Relaxed structures from a DFT study of gaseous RhOCl2; name: dichlorooxorhodium

They can include metastable forms and fragments. An ion may have rearranged or come apart. Learned potentials proposed many of the starting structures.

The neutral form of RhOCl2 (2 Cl, 1 O and 1 Rh atoms, doublet), relaxed in ωB97X-D3(BJ):
4
pbc="F F F"
Rh -0.121 -0.102 -0.121
O -1.091 -0.967 -1.089
Cl -0.69 0.567 1.876
Cl 1.903 0.503 -0.666

The cation of RhOCl2 (2 Cl, 1 O and 1 Rh atoms, charge +1, triplet), relaxed in ωB97X-D3(BJ):
4
pbc="F F F"
Rh -0.084 -0.054 -0.087
O -1.101 -0.745 -1.149
Cl -0.718 0.408 1.871
Cl 1.903 0.391 -0.636

The anion of RhOCl2 (2 Cl, 1 O and 1 Rh atoms, charge -1, triplet), relaxed in ωB97X-D3(BJ):
4
pbc="F F F"
Rh 0.043 0.04 0.043
O -0.946 -0.868 -0.964
Cl -1.153 0.456 1.996
Cl 2.056 0.373 -1.075
